Relaxed structures from a DFT study of N on O's site in amorphous In-Ga-Zn oxide (In:Ga:Zn = 4:1:1)

They can include metastable forms and reference structures, such as a clean host or a free molecule. Learned potentials proposed many of the starting structures, and made any amorphous part.

A periodic cell (Ga12In48NO101Zn12, charge +1), relaxed in r2SCAN:
174
Lattice="13.1759 0 0 0 13.1759 0 0 0 13.1759" pbc="T T T"
O 1.565 6.657 0.09
In 7.939 10.378 0.097
In 10.667 12.493 0.227
O 0.928 9.312 0.312
O 4.012 11.396 0.253
O 2.643 1.513 0.412
O 6.293 8.888 0.518
In 7.596 7.207 0.615
O 5.124 0.813 0.737
O 9.118 5.784 0.656
O 11.774 1.141 0.828
O 11.869 10.929 0.811
O 1.287 12.455 0.775
O 12.057 4.769 1.006
O 12.156 7.32 1.019
In 10.978 9.025 0.979
O 8.948 8.872 1.119
O 8.027 1.294 1.175
Ga 0.469 10.897 1.246
O 6.542 11.54 1.159
O 0.912 3.002 1.365
O 3.292 9.277 1.543
O 9.205 11.843 1.539
In 3.291 12.919 1.523
O 4.333 3.438 1.558
O 3.78 6.426 1.655
In 2.085 7.725 1.896
In 5.145 10.086 1.91
In 6.049 2.224 1.973
Ga 2.634 2.692 2.033
In 12.175 2.968 2.24
Zn 7.495 12.782 2.256
Ga 12.326 6.038 2.441
Zn 9.051 2.103 2.606
In 8.873 5.154 2.639
O 7.245 6.525 2.673
O 10.248 3.539 2.846
O 7.474 3.461 2.872
O 0.939 10.685 3.015
In 4.345 5.112 3.069
O 0.733 6.847 3.108
O 11.075 9.425 3.099
O 4.093 11.668 3.137
O 3.152 1.244 3.181
In 9.561 10.85 3.343
O 10.669 6.311 3.37
O 2.515 3.988 3.464
O 6.332 0.803 3.598
O 12.726 4.558 3.747
O 12.351 1.618 3.801
O 5.756 8.997 3.759
O 9.408 0.776 3.917
Ga 7.127 7.71 4.035
O 7.754 11.565 3.995
Zn 2.608 10.77 4.091
O 11.169 11.84 4.317
O 8.527 8.931 4.363
In 12.623 10.356 4.363
Ga 11.111 0.468 4.535
In 10.409 8.004 4.527
O 5.158 4.021 4.646
Zn 10.822 4.551 4.583
In 1.386 5.554 4.59
In 4.609 13.075 4.665
O 3.653 6.289 4.826
O 2.502 9 4.82
In 7.163 3.508 4.948
O 8.846 4.869 4.91
In 2.834 2.518 4.963
Zn 4.238 8.187 4.993
In 7.815 0.22 5.187
O 12.315 8.473 5.336
In 6.773 10.282 5.33
In 12.973 2.585 5.575
O 1.341 1.214 5.744
O 6.855 7.003 5.744
O 3.167 11.815 5.826
O 4.349 1.573 5.96
O 1.509 3.917 5.971
O 6.128 12.273 6.003
O 7.911 2.043 6.203
O 11.716 4.109 6.248
O 0.399 10.948 6.184
O 11.569 1.094 6.265
In 4.804 5.237 6.419
O 0.974 6.626 6.441
O 5.146 9.398 6.359
O 10.072 7.174 6.534
In 1.408 8.808 6.532
O 9.059 12.668 6.711
In 8.397 5.743 6.778
O 6.717 4.427 6.937
In 1.576 12.72 6.888
In 12.18 7.225 7.034
O 10.289 10.027 6.972
O 7.799 9.654 7.262
Zn 3.897 10.583 7.28
Zn 12.055 10.596 7.381
Zn 1.734 4.999 7.542
In 6.281 8.083 7.626
In 10.223 0.913 7.728
Ga 4.037 1.981 7.742
O 4.656 6.818 7.697
Ga 9.372 8.555 7.662
O 3.755 3.839 7.828
Ga 8.884 11.206 7.794
Zn 6.004 12.755 7.874
Ga 11.245 4.246 7.974
In 7.416 2.803 8.091
O 9.394 4.281 8.085
O 13.017 8.908 8.067
O 2.67 9.237 8.223
O 2.705 0.932 8.411
O 5.751 1.475 8.415
O 8.056 7.09 8.433
O 12.031 5.821 8.542
O 11.266 12.268 8.598
O 4.534 11.723 8.733
O 1.014 11.955 8.784
O 2.222 6.226 9.032
O 7.424 11.896 8.972
O 11.483 2.796 9.146
O 8.928 1.55 9.183
O 1.177 4.02 9.341
N 10.101 11.57 9.279
In 3.708 7.657 9.414
O 10.007 8.419 9.421
O 5.571 8.806 9.525
In 1.068 9.822 9.656
Zn 5.97 10.747 9.692
In 3.211 4.377 9.945
In 0.345 6.246 9.917
In 2.916 12.652 9.947
O 7.357 3.703 10.017
In 0.171 2.471 10.09
In 9.443 3.631 10.184
Ga 8.895 7.119 10.179
In 12.62 12.527 10.259
Zn 5.775 1.44 10.351
In 8.834 12.823 10.473
O 4.507 5.888 10.569
O 4.707 3.086 10.718
O 0.856 8.06 10.819
In 10.664 9.88 10.764
O 12.594 10.589 10.773
O 0.897 0.691 10.95
O 9.753 5.627 10.859
O 2.439 10.849 10.887
O 4.376 0.374 11.208
In 6.15 4.689 11.342
O 10.991 0.251 11.459
O 7.258 0.617 11.527
O 7.952 7.884 11.549
In 5.919 8.46 11.625
O 6.419 10.687 11.583
O 3.798 8.214 11.702
O 12.7 5.85 11.751
O 9.41 11.198 11.992
O 9.413 2.781 12.09
O 12.884 2.884 12.06
O 11.27 8.322 12.114
O 2.714 4.313 12.175
Zn 11.126 2.064 12.375
Ga 0.1 7.801 12.535
In 5.606 12.413 12.538
In 4.222 2.415 12.636
Ga 7.835 2.021 12.662
In 10.827 6.049 12.712
In 3.714 6.25 12.713
O 5.964 6.266 12.696
In 2.841 9.866 12.651
O 6.398 3.143 12.871
In 0.74 4.604 13.035
In 0.638 1.143 13.153

A periodic cell (Ga12In48NO101Zn12, charge +1), relaxed in HSE06:
174
Lattice="13.1759 0 0 0 13.1759 0 0 0 13.1759" pbc="T T T"
O 1.57 6.681 0.084
In 7.932 10.361 0.081
In 10.674 12.482 0.228
O 0.95 9.35 0.289
O 3.998 11.385 0.26
O 2.636 1.515 0.404
O 6.297 8.87 0.51
O 9.151 5.802 0.649
In 7.603 7.195 0.592
O 5.118 0.8 0.734
O 11.775 1.133 0.844
O 11.876 10.927 0.805
O 1.276 12.478 0.795
O 12.089 4.811 1.027
O 12.173 7.36 1.032
In 10.973 9.039 0.986
O 8.956 8.862 1.063
O 6.542 11.516 1.142
O 8.014 1.298 1.173
Ga 0.476 10.906 1.245
O 0.922 3.013 1.377
O 3.323 9.225 1.517
O 9.215 11.841 1.534
In 3.28 12.912 1.516
O 4.339 3.398 1.589
O 3.77 6.359 1.651
In 2.119 7.688 1.888
In 5.147 10.071 1.903
In 6.067 2.214 1.971
Ga 2.634 2.671 2.041
Zn 7.49 12.768 2.234
In 12.199 3.01 2.26
Ga 12.339 6.075 2.453
Zn 9.058 2.112 2.6
In 8.898 5.162 2.624
O 7.306 6.548 2.659
O 10.261 3.552 2.829
O 7.492 3.458 2.868
O 0.932 10.68 3.015
In 4.324 5.077 3.089
O 0.774 6.833 3.107
O 11.056 9.457 3.103
O 4.088 11.664 3.127
O 3.091 1.207 3.18
O 10.678 6.34 3.373
In 9.58 10.9 3.352
O 2.519 3.944 3.498
O 6.316 0.788 3.582
O 5.77 8.994 3.75
O 12.336 1.672 3.83
O 12.724 4.593 3.761
O 9.4 0.775 3.91
Ga 7.149 7.718 4.024
O 7.763 11.566 3.993
Zn 2.602 10.77 4.096
O 11.193 11.868 4.309
O 8.533 8.948 4.364
In 12.624 10.368 4.364
Ga 11.105 0.493 4.524
In 10.402 8.027 4.524
O 5.231 4.08 4.643
Zn 10.833 4.576 4.587
In 1.39 5.537 4.6
In 4.607 13.065 4.654
O 3.638 6.263 4.832
In 7.201 3.533 4.944
O 8.861 4.885 4.907
O 2.529 9.012 4.86
In 2.725 2.441 4.963
Zn 4.252 8.166 4.995
In 7.794 0.227 5.163
O 12.299 8.493 5.325
In 6.793 10.279 5.323
In 12.923 2.587 5.632
O 6.89 7.021 5.736
O 1.259 1.189 5.795
O 3.166 11.82 5.823
O 4.301 1.579 5.919
O 1.47 3.895 5.979
O 6.12 12.272 5.982
O 7.895 2.04 6.193
O 0.4 10.946 6.183
O 11.5 1.115 6.267
O 11.688 4.113 6.281
O 5.179 9.388 6.347
In 4.805 5.206 6.422
O 0.97 6.627 6.43
O 10.086 7.187 6.534
In 1.425 8.798 6.543
O 9.011 12.63 6.686
In 8.401 5.757 6.77
O 6.734 4.434 6.938
In 1.587 12.696 6.903
In 12.19 7.244 7.013
O 10.296 10.026 7.006
O 7.808 9.651 7.258
Zn 3.914 10.561 7.255
Zn 12.067 10.584 7.387
Zn 1.702 4.982 7.556
In 6.294 8.073 7.612
In 10.143 0.868 7.686
Ga 4.051 1.97 7.716
O 4.673 6.808 7.669
Ga 9.374 8.551 7.67
O 3.758 3.823 7.828
Ga 8.882 11.192 7.807
Zn 6.024 12.743 7.867
Ga 11.221 4.301 8.003
In 7.423 2.818 8.088
O 9.376 4.323 8.097
O 13.042 8.903 8.057
O 2.68 9.22 8.226
O 2.763 0.87 8.381
O 5.763 1.477 8.396
O 8.069 7.1 8.423
O 12.065 5.859 8.529
O 11.242 12.294 8.614
O 4.564 11.686 8.714
O 1.03 11.954 8.796
O 2.214 6.216 9.047
O 7.432 11.884 8.98
O 8.926 1.554 9.155
O 11.443 2.929 9.252
O 1.193 3.992 9.348
N 10.104 11.6 9.275
In 3.729 7.622 9.387
O 9.98 8.445 9.442
O 5.579 8.771 9.517
In 1.08 9.829 9.656
Zn 5.991 10.717 9.687
In 0.345 6.286 9.927
In 2.969 12.604 9.909
O 7.356 3.702 10.021
In 3.201 4.361 9.955
In 0.109 2.542 10.157
In 9.441 3.652 10.196
Ga 8.89 7.122 10.179
Zn 5.764 1.429 10.34
In 12.616 12.541 10.251
In 8.841 12.823 10.479
O 4.507 5.86 10.553
O 4.682 3.065 10.741
O 12.582 10.602 10.721
O 0.842 8.085 10.822
In 10.663 9.894 10.766
O 9.765 5.644 10.86
O 2.453 10.842 10.884
O 0.809 0.741 10.953
O 4.39 0.331 11.188
In 6.133 4.667 11.337
O 10.968 0.237 11.481
O 7.263 0.605 11.519
O 7.922 7.853 11.54
In 5.913 8.447 11.623
O 6.399 10.669 11.589
O 3.807 8.193 11.695
O 12.712 5.857 11.75
O 9.401 11.182 11.986
O 9.396 2.767 12.079
O 12.861 2.912 12.124
O 11.287 8.34 12.122
O 2.706 4.339 12.184
Zn 11.104 2.054 12.407
Ga 0.109 7.837 12.546
In 5.59 12.392 12.54
In 2.859 9.847 12.64
Ga 7.825 2.008 12.653
In 4.23 2.401 12.657
In 10.849 6.084 12.705
In 3.722 6.241 12.707
O 5.959 6.237 12.688
O 6.385 3.125 12.863
In 0.746 4.629 13.051
In 0.625 1.157 13.166

A periodic cell (Ga12In48NO101Zn12, net moment 1 μB), relaxed in r2SCAN:
174
Lattice="13.1759 0 0 0 13.1759 0 0 0 13.1759" pbc="T T T"
O 1.546 6.665 0.115
In 7.964 10.332 0.062
In 10.716 12.548 0.192
O 4.034 11.365 0.287
O 2.653 1.478 0.396
O 0.912 9.33 0.447
O 6.27 8.855 0.529
In 7.561 7.167 0.604
O 9.112 5.771 0.656
O 5.133 0.756 0.77
O 11.811 1.182 0.798
O 11.885 10.961 0.831
O 1.284 12.448 0.878
O 12.055 4.811 0.966
O 12.119 7.37 1.094
O 8.95 8.808 1.053
In 10.958 9.083 1.121
O 6.569 11.482 1.138
O 8.009 1.251 1.166
O 0.924 3.047 1.287
Ga 0.465 10.912 1.397
O 9.232 11.838 1.427
O 4.335 3.401 1.535
O 3.792 6.402 1.635
O 3.285 9.269 1.607
In 3.29 12.889 1.554
In 2.107 7.691 1.93
In 5.152 10.062 1.928
In 6.051 2.2 1.968
Ga 2.616 2.682 1.986
In 12.213 3 2.202
Zn 7.447 12.753 2.226
Ga 12.315 6.055 2.463
Zn 9.077 2.071 2.554
In 8.877 5.131 2.628
O 7.179 6.44 2.649
O 7.512 3.408 2.84
O 10.267 3.505 2.857
In 4.357 5.072 3.034
O 3.083 1.213 3.148
O 0.747 6.818 3.124
O 10.978 9.612 3.228
O 0.887 10.679 3.17
O 4.095 11.639 3.187
O 10.635 6.349 3.363
In 9.79 11.341 3.362
O 2.526 3.925 3.461
O 6.338 0.748 3.581
O 9.478 0.577 3.722
O 5.705 8.943 3.748
O 12.456 1.726 3.807
O 12.69 4.587 3.757
Ga 7.01 7.59 4.038
O 7.835 11.526 3.966
Zn 2.599 10.762 4.173
Ga 11.159 0.653 4.523
In 10.289 8.061 4.512
O 8.36 8.775 4.465
O 11.423 12.023 4.457
O 5.205 4.05 4.597
Zn 10.802 4.58 4.598
In 1.461 5.492 4.553
In 12.63 10.322 4.598
In 4.635 13.035 4.711
O 3.644 6.27 4.769
In 2.651 2.353 4.929
In 7.157 3.505 4.915
O 8.831 4.869 4.881
O 2.489 8.982 4.894
Zn 4.228 8.176 4.991
In 7.855 0.188 5.156
O 12.244 8.342 5.306
In 6.852 10.219 5.294
In 12.883 2.712 5.672
O 6.676 6.878 5.748
O 1.132 1.144 5.787
O 4.273 1.569 5.912
O 1.474 3.846 5.944
O 3.121 11.833 5.878
O 6.177 12.232 6
O 11.114 1.651 6.09
O 7.846 2 6.1
O 5.165 9.423 6.342
O 11.769 4.506 6.352
In 4.828 5.239 6.381
O 1.079 6.496 6.416
O 9.989 7.149 6.505
O 0.37 10.711 6.464
In 1.475 8.643 6.63
O 9.204 12.64 6.577
In 8.328 5.736 6.757
In 12.188 6.866 6.772
O 6.705 4.363 6.937
In 1.546 12.759 7.012
O 10.367 9.962 7.087
O 7.839 9.653 7.253
Zn 3.922 10.611 7.299
Zn 1.743 4.89 7.593
In 6.233 8.092 7.617
Ga 4.072 2.021 7.712
O 4.575 6.838 7.654
Ga 9.348 8.502 7.667
Ga 9.008 11.226 7.731
In 10.484 0.757 7.815
O 3.766 3.875 7.781
Zn 12.13 10.128 7.754
Zn 6.04 12.743 7.878
In 7.54 2.746 8.035
O 9.278 4.306 8.058
Ga 11.128 4.388 8.079
O 13.152 8.431 8.177
O 2.74 9.206 8.27
O 2.8 0.909 8.403
O 5.794 1.476 8.368
O 7.995 7.09 8.434
O 12.505 0.876 8.529
O 11.823 6.008 8.611
O 4.602 11.708 8.777
O 1.22 11.878 8.854
O 7.539 11.881 8.93
N 10.267 12.038 9.01
O 9.007 1.538 9.121
O 1.282 3.754 9.159
O 2.076 6.213 9.177
In 3.696 7.566 9.428
O 11.359 3.253 9.483
O 9.885 8.481 9.472
O 5.565 8.781 9.535
In 1.229 9.893 9.658
Zn 6.058 10.723 9.668
In 0.151 6.745 9.794
O 12.273 10.551 9.836
In 0.084 2.33 9.887
O 7.324 3.559 10.049
In 3.101 4.337 9.991
In 12.542 12.601 10.009
In 2.916 12.713 10.032
In 9.411 3.657 10.242
Ga 8.788 7.142 10.191
Zn 5.839 1.496 10.312
In 8.887 12.862 10.433
O 4.475 5.842 10.535
O 4.663 3.073 10.71
O 9.635 5.68 10.911
In 10.627 9.799 10.857
O 0.918 0.538 10.994
O 0.828 8.324 10.969
O 2.442 10.902 11.018
O 4.446 0.402 11.223
In 6.111 4.639 11.308
O 11.007 0.236 11.458
O 7.288 0.584 11.512
O 7.913 7.944 11.578
In 5.873 8.47 11.64
O 6.445 10.674 11.576
O 12.684 6.029 11.701
O 3.767 8.192 11.729
O 12.954 2.851 11.937
O 9.434 11.175 11.889
O 9.426 2.759 12.14
O 2.692 4.33 12.178
O 11.312 8.414 12.211
Zn 11.19 2.104 12.298
In 5.619 12.384 12.539
In 4.248 2.332 12.617
Ga 0.1 7.821 12.647
Ga 7.845 1.987 12.655
In 10.814 6.088 12.71
In 3.691 6.22 12.703
O 5.951 6.227 12.654
In 2.812 9.839 12.727
O 6.387 3.09 12.857
In 0.688 4.609 12.9
In 0.666 1.105 13.066

A periodic cell (Ga12In48NO101Zn12, net moment 1 μB), relaxed in HSE06:
174
Lattice="13.1759 0 0 0 13.1759 0 0 0 13.1759" pbc="T T T"
In 7.957 10.329 0.045
O 1.546 6.694 0.11
In 10.735 12.541 0.204
O 4.02 11.36 0.298
O 2.655 1.483 0.389
O 0.928 9.37 0.414
O 6.274 8.846 0.516
O 9.137 5.797 0.647
In 7.564 7.163 0.581
O 5.134 0.739 0.779
O 11.819 1.182 0.806
O 11.886 10.958 0.846
O 1.275 12.468 0.897
O 12.076 4.839 0.966
O 8.957 8.816 1.004
O 12.133 7.403 1.099
In 10.953 9.09 1.122
O 6.571 11.462 1.134
O 7.997 1.26 1.172
O 0.925 3.049 1.285
Ga 0.471 10.919 1.395
O 9.244 11.852 1.426
O 4.343 3.368 1.562
O 3.778 6.347 1.633
O 3.308 9.226 1.578
In 3.278 12.885 1.557
In 2.131 7.662 1.92
In 5.152 10.047 1.921
In 6.064 2.19 1.979
Ga 2.613 2.67 1.984
In 12.231 3.03 2.218
Zn 7.445 12.743 2.222
Ga 12.326 6.084 2.46
Zn 9.079 2.08 2.559
In 8.897 5.142 2.611
O 7.239 6.471 2.635
O 7.52 3.413 2.838
O 10.274 3.523 2.827
O 3.03 1.194 3.138
In 4.324 5.041 3.051
O 0.777 6.815 3.122
O 10.96 9.619 3.228
O 0.883 10.667 3.168
O 4.09 11.64 3.183
O 10.641 6.371 3.357
In 9.79 11.347 3.352
O 2.516 3.897 3.478
O 6.332 0.735 3.576
O 9.476 0.596 3.737
O 12.688 4.623 3.741
O 5.717 8.944 3.742
O 12.428 1.776 3.843
Ga 7.029 7.599 4.031
O 7.854 11.53 3.98
Zn 2.596 10.756 4.178
O 11.424 12.028 4.426
Ga 11.157 0.655 4.529
In 10.289 8.067 4.509
O 8.371 8.785 4.47
O 5.248 4.087 4.594
Zn 10.816 4.595 4.589
In 1.444 5.474 4.558
In 12.625 10.331 4.589
In 4.646 13.023 4.708
O 3.634 6.247 4.777
In 2.586 2.304 4.917
In 7.184 3.53 4.908
O 8.845 4.883 4.875
O 2.519 8.99 4.935
Zn 4.243 8.156 4.999
In 7.858 0.194 5.159
O 12.229 8.362 5.303
In 6.868 10.218 5.292
In 12.859 2.682 5.737
O 6.701 6.892 5.74
O 1.098 1.113 5.815
O 4.227 1.558 5.881
O 1.444 3.819 5.938
O 3.135 11.826 5.878
O 6.181 12.233 5.988
O 11.119 1.599 6.122
O 7.811 2.007 6.091
O 5.197 9.415 6.34
O 11.756 4.473 6.358
In 4.835 5.222 6.381
O 1.063 6.492 6.406
O 0.374 10.712 6.446
O 10.001 7.161 6.509
In 1.476 8.64 6.634
O 9.179 12.646 6.595
In 8.337 5.747 6.748
In 12.193 6.899 6.773
O 6.722 4.376 6.931
In 1.582 12.735 7.01
O 10.367 9.972 7.117
O 7.846 9.653 7.249
Zn 3.937 10.585 7.293
Zn 1.741 4.859 7.592
O 4.597 6.83 7.636
In 6.247 8.085 7.612
Ga 4.071 2.016 7.685
Ga 9.354 8.508 7.674
Ga 8.992 11.223 7.733
In 10.46 0.752 7.844
O 3.766 3.866 7.761
Zn 12.14 10.149 7.75
Zn 6.041 12.738 7.877
In 7.536 2.76 8.029
O 9.272 4.331 8.061
Ga 11.116 4.416 8.086
O 13.157 8.445 8.165
O 2.734 9.186 8.276
O 2.832 0.874 8.383
O 5.79 1.484 8.357
O 8.008 7.1 8.423
O 12.454 0.905 8.601
O 11.86 6.018 8.592
O 4.604 11.693 8.768
O 1.221 11.884 8.853
O 7.529 11.873 8.936
N 10.229 12.056 9.016
O 8.987 1.554 9.118
O 1.311 3.705 9.161
O 2.07 6.199 9.176
In 3.707 7.536 9.402
O 11.345 3.304 9.505
O 9.87 8.495 9.488
O 5.563 8.759 9.528
In 1.236 9.904 9.658
Zn 6.054 10.709 9.668
In 0.161 6.757 9.796
O 12.268 10.586 9.841
In 0.05 2.36 9.916
O 7.314 3.591 10.04
In 3.087 4.33 10.013
In 12.568 12.618 10.041
In 2.934 12.702 10.018
In 9.394 3.673 10.246
Ga 8.787 7.14 10.187
Zn 5.825 1.493 10.303
In 8.869 12.852 10.44
O 4.469 5.827 10.522
O 4.637 3.063 10.741
O 9.649 5.691 10.907
In 10.644 9.801 10.858
O 0.915 0.557 11.011
O 0.809 8.341 10.951
O 2.454 10.903 11.009
O 4.453 0.38 11.223
In 6.088 4.626 11.311
O 11.013 0.21 11.483
O 7.288 0.577 11.511
O 7.876 7.905 11.564
In 5.864 8.464 11.634
O 6.426 10.667 11.582
O 12.692 6.046 11.698
O 3.772 8.183 11.725
O 9.426 11.156 11.878
O 12.941 2.862 11.954
O 9.413 2.743 12.122
O 2.663 4.378 12.171
O 11.324 8.428 12.214
Zn 11.178 2.091 12.314
In 5.604 12.366 12.549
In 4.273 2.289 12.633
Ga 0.107 7.849 12.646
Ga 7.839 1.976 12.654
In 10.83 6.108 12.7
In 3.692 6.223 12.701
O 5.938 6.203 12.655
In 2.823 9.832 12.714
O 6.378 3.071 12.845
In 0.681 4.627 12.901
In 0.666 1.119 13.074

A periodic cell (Ga12In48NO101Zn12, charge -1), relaxed in r2SCAN:
174
Lattice="13.1759 0 0 0 13.1759 0 0 0 13.1759" pbc="T T T"
O 1.53 6.635 0.082
In 10.731 12.503 0.105
O 0.914 9.302 0.349
O 4.037 11.379 0.279
O 2.643 1.491 0.425
O 6.249 8.849 0.522
In 7.546 7.175 0.618
O 9.094 5.779 0.687
O 5.124 0.763 0.759
O 11.812 1.135 0.781
O 1.308 12.422 0.826
O 11.86 10.955 0.886
O 12.034 4.8 1.017
O 8.931 8.828 1.033
In 10.947 9.062 1.043
O 12.113 7.357 1.069
O 6.569 11.471 1.116
O 7.98 1.28 1.159
O 0.919 3.039 1.337
Ga 0.469 10.886 1.311
O 9.207 11.861 1.344
O 4.322 3.42 1.562
O 3.765 6.403 1.634
O 3.272 9.271 1.579
In 3.296 12.9 1.553
In 6.044 2.22 1.948
In 2.069 7.699 1.869
In 5.148 10.059 1.917
Ga 2.615 2.684 2.026
In 12.199 3.014 2.236
Zn 7.427 12.767 2.194
Zn 9.052 2.098 2.542
Ga 12.289 6.073 2.478
In 8.872 5.147 2.666
O 7.16 6.443 2.661
O 7.483 3.431 2.856
O 10.251 3.512 2.892
In 4.305 5.095 3.066
O 0.733 6.848 3.108
O 0.91 10.647 3.082
O 3.098 1.226 3.186
O 10.935 9.576 3.169
O 4.095 11.649 3.176
In 9.754 11.305 3.258
O 10.615 6.374 3.39
O 2.487 3.96 3.485
O 6.327 0.756 3.567
O 9.452 0.596 3.69
O 12.464 1.722 3.808
O 12.676 4.625 3.783
O 5.67 8.937 3.751
O 7.822 11.515 3.93
Ga 6.971 7.581 4.056
Zn 2.589 10.789 4.147
O 11.384 12.017 4.316
Ga 11.142 0.638 4.47
In 10.278 8.1 4.543
O 8.323 8.756 4.489
In 12.61 10.35 4.471
O 5.161 4.061 4.633
In 1.384 5.577 4.613
Zn 10.809 4.617 4.652
In 4.629 13.052 4.707
O 3.601 6.291 4.816
In 7.128 3.504 4.929
O 8.816 4.87 4.907
O 2.451 9.038 4.913
In 2.713 2.447 4.972
Zn 4.174 8.197 5.017
In 7.869 0.177 5.129
O 12.256 8.416 5.265
In 6.843 10.222 5.292
In 12.889 2.671 5.7
O 1.212 1.218 5.816
O 6.652 6.85 5.762
O 4.309 1.581 5.929
O 3.126 11.847 5.877
O 1.474 3.923 5.982
O 6.187 12.23 5.982
O 11.174 1.501 6.094
O 7.841 1.99 6.085
O 5.142 9.418 6.34
O 0.288 10.949 6.318
O 11.759 4.351 6.363
In 4.83 5.244 6.419
O 0.976 6.645 6.471
O 9.999 7.137 6.524
In 1.386 8.844 6.636
O 9.176 12.63 6.584
In 8.319 5.725 6.784
O 10.27 9.91 6.831
O 6.705 4.335 6.965
In 12.149 7.219 6.966
In 1.521 12.763 6.992
O 7.775 9.653 7.276
Zn 3.921 10.619 7.317
Zn 1.71 4.984 7.567
In 6.225 8.098 7.623
Ga 9.299 8.519 7.634
Zn 11.94 10.568 7.594
Ga 4.113 1.97 7.739
O 4.61 6.815 7.71
Ga 9.068 11.204 7.723
In 10.545 0.623 7.821
O 3.755 3.821 7.82
Zn 6.128 12.719 7.868
In 7.604 2.709 8.038
O 9.296 4.319 8.078
Ga 11.153 4.413 8.072
O 12.98 8.89 8.12
O 2.7 9.227 8.267
O 2.8 0.897 8.42
O 5.843 1.443 8.375
O 8.003 7.104 8.442
O 12.533 0.925 8.573
O 11.887 6.038 8.61
O 4.666 11.718 8.754
O 1.169 11.828 8.822
N 10.609 11.741 8.924
O 7.645 11.854 8.947
O 9.082 1.49 9.097
O 2.18 6.216 9.068
O 1.129 3.989 9.325
In 3.687 7.628 9.438
O 9.899 8.54 9.421
O 5.56 8.797 9.539
O 11.392 3.366 9.552
In 1.116 9.829 9.721
Zn 6.102 10.728 9.664
In 0.078 2.35 9.932
In 3.154 4.331 9.939
In 0.285 6.24 9.916
In 12.568 12.56 10.011
In 2.902 12.669 10.018
O 7.355 3.534 10.053
Ga 8.827 7.211 10.198
Zn 5.867 1.46 10.32
In 9.435 3.697 10.262
In 9.019 12.819 10.363
O 4.488 5.842 10.545
O 4.678 3.051 10.683
In 10.796 9.888 10.715
O 0.828 8.059 10.836
O 12.671 10.688 10.844
O 9.63 5.724 10.916
O 2.581 10.79 10.907
O 0.97 0.569 10.981
O 4.436 0.392 11.215
In 6.126 4.627 11.3
O 10.931 0.298 11.406
O 7.333 0.56 11.477
O 7.9 7.959 11.577
In 5.866 8.46 11.637
O 6.44 10.668 11.572
O 3.765 8.166 11.73
O 12.65 5.877 11.77
O 9.469 11.161 11.823
O 12.948 2.826 11.988
O 11.294 8.359 12.139
O 9.412 2.816 12.172
O 2.7 4.298 12.161
Zn 11.161 2.115 12.334
In 5.628 12.391 12.527
Ga 7.842 1.971 12.621
In 4.219 2.331 12.595
Ga 0.075 7.8 12.55
In 10.786 6.094 12.731
In 3.699 6.193 12.699
O 5.959 6.204 12.665
In 2.838 9.853 12.698
O 6.368 3.069 12.837
In 0.701 4.567 12.979
In 0.666 1.082 13.059
In 7.977 10.342 13.171
